Relaxed crystal structures

LaFeAsO (P4/nmm), relaxed in r2SCAN:
{"group": "P4/nmm", "origin": 2, "cell": {"a": 4.06, "c": 8.883}, "sites": [["La", "2c", 0.25, 0.25, 0.3617], ["Fe", "2a", 0.75, 0.25, 0], ["As", "2c", 0.25, 0.25, 0.8453], ["O", "2b", 0.75, 0.25, 0.5]]}

KFe2AsSe (Amm2), relaxed in r2SCAN:
{"group": "Amm2", "cell": {"a": 5.487, "b": 5.495, "c": 14.365}, "sites": [["K", "2a", 0, 0, 0], ["K", "2b", 0.5, 0, 0.4987], ["Fe", "8f", 0.2343, 0.2337, 0.7536], ["As", "2a", 0, 0, 0.3541], ["As", "2b", 0.5, 0, 0.8555], ["Se", "2a", 0, 0, 0.6304], ["Se", "2b", 0.5, 0, 0.153]]}

CaFeAsH (P4/nmm), relaxed in r2SCAN:
{"group": "P4/nmm", "origin": 2, "cell": {"a": 3.918, "c": 8.267}, "sites": [["Ca", "2c", 0.25, 0.25, 0.3529], ["Fe", "2a", 0.75, 0.25, 0], ["As", "2c", 0.25, 0.25, 0.8252], ["H", "2b", 0.75, 0.25, 0.5]]}

SrFeAsH (P4/nmm), relaxed in r2SCAN:
{"group": "P4/nmm", "origin": 2, "cell": {"a": 4.046, "c": 8.822}, "sites": [["Sr", "2c", 0.25, 0.25, 0.3423], ["Fe", "2a", 0.75, 0.25, 0], ["As", "2c", 0.25, 0.25, 0.8423], ["H", "2b", 0.75, 0.25, 0.5]]}

KFeZnAs2 (I-4m2), relaxed in r2SCAN:
{"group": "I-4m2", "cell": {"a": 4.03, "c": 13.939}, "sites": [["K", "2a", 0, 0, 0], ["Fe", "2c", 0, 0.5, 0.25], ["Zn", "2d", 0, 0.5, 0.75], ["As", "4e", 0, 0, 0.3534]]}

RbFeZnAs2 (I-4m2), relaxed in r2SCAN:
{"group": "I-4m2", "cell": {"a": 4.057, "c": 14.483}, "sites": [["Rb", "2a", 0, 0, 0], ["Fe", "2c", 0, 0.5, 0.25], ["Zn", "2d", 0, 0.5, 0.75], ["As", "4e", 0, 0, 0.3486]]}

RbFeZnAs2 (I-4m2), relaxed in HSE06:
{"group": "I-4m2", "cell": {"a": 4.099, "c": 14.585}, "sites": [["Rb", "2a", 0, 0, 0], ["Fe", "2c", 0, 0.5, 0.25], ["Zn", "2d", 0, 0.5, 0.75], ["As", "4e", 0, 0, 0.3485]]}
